Relaxed point defects in BaThZn2Si2 (P-3m1)

Each is one defect in a periodic cell, named by the atoms that it adds and removes. Nearby atoms may have rearranged, and its site needn't be the most stable one. Unless it was free, the lattice is the bulk crystal's, which may come from another functional.

One Ba vacancy (Ba8Si18Th9Zn18), relaxed in r2SCAN:
53
Lattice="6.3154 -3.6462 -9.2766 0 7.2924 -9.2766 0 0 27.8299" pbc="T T T"
Si 4.205 2.428 -11.839
Ba 4.277 -0.116 -9.277
Ba 2.038 3.762 -9.277
Zn 4.208 2.429 -6.691
Th 4.209 -0.001 -4.638
Th 2.103 3.646 -4.638
Si 2.116 -1.222 -2.66
Zn 2.088 1.206 -2.661
Si 0 2.443 -2.66
Zn 4.211 -2.431 -2.565
Si 4.207 2.429 -2.566
Zn 0 4.863 -2.565
Ba 4.076 0 0
Ba 2.038 3.53 0
Si 4.207 -2.429 2.566
Zn 4.211 2.431 2.565
Si 0 4.858 2.566
Zn 2.088 -1.206 2.661
Si 2.116 1.222 2.66
Zn 0 2.411 2.661
Th 4.209 0.001 4.638
Th 2.106 3.645 4.638
Th 0 0 4.656
Si 4.199 2.424 6.616
Zn 4.208 -2.429 6.691
Si 2.11 -1.218 6.715
Zn 2.104 1.215 6.711
Si 0 2.437 6.715
Zn 0 4.859 6.691
Ba 0 0 9.283
Ba 4.277 0.116 9.277
Ba 2.239 3.646 9.277
Si 4.205 -2.428 11.839
Si 2.108 1.217 11.843
Si 0 4.856 11.839
Zn 2.108 -1.217 11.862
Zn 0 2.434 11.862
Zn 4.227 2.441 11.937
Th 0 0 13.915
Th 4.212 0 13.915
Th 2.106 3.648 13.915
Zn 4.227 -2.441 15.892
Zn 0 4.881 15.892
Si 2.108 -1.217 15.987
Zn 2.108 1.217 15.968
Si 0 2.434 15.987
Ba 0 0 18.547
Zn 2.104 -1.215 21.119
Si 2.11 1.218 21.115
Zn 0 2.43 21.119
Si 4.199 -2.424 21.214
Si 0 4.849 21.214
Th 0 0 23.174

One Th vacancy (Ba9Si18Th8Zn18), relaxed in r2SCAN:
53
Lattice="6.3154 -3.6462 -9.2766 0 7.2924 -9.2766 0 0 27.8299" pbc="T T T"
Si 4.175 2.411 -11.827
Ba 4.225 0 -9.277
Ba 2.113 3.659 -9.277
Zn 4.213 2.432 -6.65
Th 4.196 0.024 -4.638
Th 2.119 3.622 -4.638
Zn 4.287 -2.475 -2.666
Zn 0 4.951 -2.666
Si 2.12 -1.224 -2.602
Zn 2.103 1.214 -2.626
Si 0 2.448 -2.602
Si 4.214 2.433 -2.592
Ba 0 0 -0.001
Ba 4.203 -0.013 0
Ba 2.09 3.646 0
Si 4.195 -2.422 2.602
Si 2.14 1.236 2.55
Zn 4.218 2.435 2.56
Si 0 4.844 2.602
Zn 2.028 -1.171 2.666
Zn 0 2.342 2.666
Th 4.238 0 4.638
Th 2.119 3.67 4.638
Zn 2.028 1.171 6.611
Zn 4.218 -2.435 6.716
Si 2.14 -1.236 6.727
Si 4.195 2.422 6.675
Si 0 2.471 6.727
Zn 0 4.87 6.716
Ba 0 0 9.278
Ba 4.203 0.013 9.277
Ba 2.113 3.633 9.277
Si 4.214 -2.433 11.868
Zn 2.103 -1.214 11.903
Si 2.12 1.224 11.879
Zn 0 2.428 11.903
Zn 4.287 2.475 11.943
Si 0 4.866 11.868
Th 0 0 13.913
Th 4.196 -0.024 13.915
Th 2.077 3.646 13.915
Zn 4.213 -2.432 15.927
Zn 0 4.865 15.927
Si 2.102 -1.213 15.962
Zn 2.098 1.211 15.993
Si 0 2.427 15.962
Ba 0 0 18.553
Si 4.175 -2.411 21.103
Zn 2.098 -1.211 21.114
Si 2.102 1.213 21.145
Zn 0 2.422 21.114
Si 0 4.821 21.103
Th 0 0 23.194

One Zn vacancy (Ba9Si18Th9Zn17), relaxed in r2SCAN:
53
Lattice="6.3154 -3.6462 -9.2766 0 7.2924 -9.2766 0 0 27.8299" pbc="T T T"
Si 4.215 2.433 -11.873
Ba 2.106 3.647 -9.278
Ba 4.273 -0.036 -9.209
Zn 4.222 2.45 -6.676
Th 4.243 -0.019 -4.72
Th 2.101 3.644 -4.643
Zn 4.212 -2.43 -2.595
Si 2.109 -1.213 -2.596
Zn 2.113 1.211 -2.627
Si 0 2.431 -2.581
Si 4.21 2.426 -2.596
Zn 0 4.87 -2.627
Zn 4.202 4.857 -2.582
Ba 4.205 0.003 -0.003
Ba 0 7.286 -0.003
Ba 0 0.072 0.067
Ba 2.043 3.61 0.067
Si 4.21 -2.431 2.583
Zn 2.128 -1.214 2.6
Si 2.127 1.203 2.634
Zn 4.221 2.411 2.6
Si 0 4.887 2.634
Si 4.205 4.859 2.555
Th 0 0.038 4.556
Th 4.224 -0.008 4.639
Th 2.072 3.627 4.556
Si 0 2.431 6.65
Zn 4.203 4.857 6.649
Si 2.101 -1.214 6.68
Zn 2.104 1.216 6.681
Si 4.207 2.434 6.68
Zn 0 4.86 6.681
Si 2.106 6.072 6.68
Ba 4.21 0 9.275
Ba 2.111 3.65 9.274
Zn 2.093 -1.196 11.877
Si 2.106 1.215 11.86
Zn 0 2.431 11.873
Zn 4.188 2.432 11.877
Si 4.188 4.849 11.91
Si 0 4.862 11.86
Zn 2.095 6.057 11.877
Th 0 0.015 13.915
Th 4.215 -0.003 13.911
Th 2.092 3.639 13.915
Zn 2.114 1.211 15.971
Si 0 2.431 15.989
Zn 0 4.871 15.971
Ba 0 -0.001 18.552
Si 2.11 1.213 21.108
Zn 0 2.431 21.149
Si 0 4.867 21.108
Th 0 0.005 23.187

One Si vacancy (Ba9Si17Th9Zn18), relaxed in r2SCAN:
53
Lattice="6.3154 -3.6462 -9.2766 0 7.2924 -9.2766 0 0 27.8299" pbc="T T T"
Th 6.296 3.635 -13.938
Si 4.217 2.434 -11.885
Ba 4.218 -0.005 -9.284
Ba 2.105 3.656 -9.284
Zn 4.213 2.432 -6.683
Zn 6.307 -1.211 -6.604
Zn 2.105 6.068 -6.604
Th 6.308 3.642 -4.651
Th 4.188 0.013 -4.627
Th 2.105 3.621 -4.627
Zn 4.212 -2.424 -2.588
Si 2.105 -1.214 -2.568
Si 6.312 -1.214 -2.568
Zn 2.105 1.215 -2.572
Zn 6.311 1.21 -2.588
Si 0.001 2.43 -2.568
Si 4.209 2.43 -2.568
Zn 0.007 4.86 -2.588
Zn 4.203 4.86 -2.588
Si 2.105 6.073 -2.568
Ba 0.026 0.015 0.025
Ba 4.185 0.015 0.025
Ba 2.105 3.617 0.025
Ba 6.307 3.641 -0.007
Si 4.211 -2.43 2.567
Si 0 4.862 2.567
Zn 4.218 2.435 2.672
Th 4.229 -0.011 4.616
Th 2.105 3.668 4.616
Zn 2.105 1.215 6.615
Si 6.309 -1.212 6.668
Zn 6.313 1.222 6.689
Si 4.214 2.433 6.709
Zn 4.215 4.856 6.689
Si 2.105 6.07 6.668
Ba 0.005 0.003 9.262
Ba 4.206 0.003 9.262
Ba 2.105 3.641 9.262
Si 4.21 -2.431 11.844
Si 0 4.861 11.844
Zn 2.105 -1.207 11.852
Zn 6.313 -1.214 11.871
Si 2.105 1.215 11.857
Zn 0.007 2.427 11.852
Zn 4.203 2.427 11.852
Zn 2.105 6.074 11.871
Th 4.218 -0.004 13.903
Th 2.105 3.655 13.903
Zn 2.105 1.215 15.95
Si 4.21 -2.431 21.12
Si 2.105 1.215 21.11
Si 0 4.862 21.12
Th 0.022 0.013 23.203
